SrSn3Ti4O12 (Amm2)

This crystal was built from SrPb3Ti4O12 (Amm2; itself a constructed crystal) by replacing Pb by Sn.

Method
r2SCAN: meta-GGA DFT (VASP), gave the structure
HSE06: hybrid DFT (VASP), at the r2SCAN geometry
PBEsol: plane-wave DFT (GPAW), relaxed for itself

Computing times, on virtual CPUs of a shared Intel Xeon server
Method | k-points | One run
r2SCAN (VASP) | 3×4×4 | not given
r2SCAN (GPAW) | 3×4×4 | 12 min on 8 CPUs
PBEsol (GPAW) | 3×4×4 | 4.6 min on 8 CPUs
HSE06 (VASP) | 2×2×2 | not given
HSE12 (VASP) | 2×2×2 | not given
One run is the wall time to compute the 20-atom cell from scratch, at fixed geometry with those k-points, plus any analysis of its bands, orbitals and charges, which differs between methods.

Structure
The crystal is orthorhombic (Amm2). Its primitive cell in extended XYZ format, in Å:
20
Lattice="7.6303 0 0 0 3.7962 4.6048 0 -3.7962 4.6048" pbc="T T T"
O 1.93 0 6.307
O 5.7 0 6.307
O 1.955 0 1.907
O 5.675 0 1.907
O 0 -1.791 6.44
O 0 1.791 6.44
O 3.815 -1.851 6.393
O 3.815 1.851 6.393
O 1.805 2.07 4.08
O 5.826 -2.07 4.08
O 5.826 2.07 4.08
O 1.805 -2.07 4.08
Ti 1.889 -1.898 2.364
Ti 5.742 1.898 2.364
Ti 5.742 -1.898 2.364
Ti 1.889 1.898 2.364
Sr 0 0 0.163
Sn 0 0 5.007
Sn 3.815 0 5.05
Sn 3.815 0 0.47

Sr has 8 O at 2.59 to 2.62 Å; Ti has 5 O at 1.73 to 2.01 Å; Sn has 4 O at 2.27 to 2.35 Å.

Properties
Method | Band gap (eV) | Formation energy (eV/atom) | Volume per atom (Å³)
r2SCAN | 1.53 | −2.753 | 13.34
HSE06 | 2.37 | n/a | n/a
PBEsol | 1.17 | −2.568 | 12.97

In r2SCAN the gap is nearly direct; the valence edge is mainly O p and Sn s; the conduction edge is mainly Ti d.

Stability
At 0 K, the machine-learned potential MACE-MPA-0+D3(BJ) finds no imaginary vibration in a supercell of 80 atoms.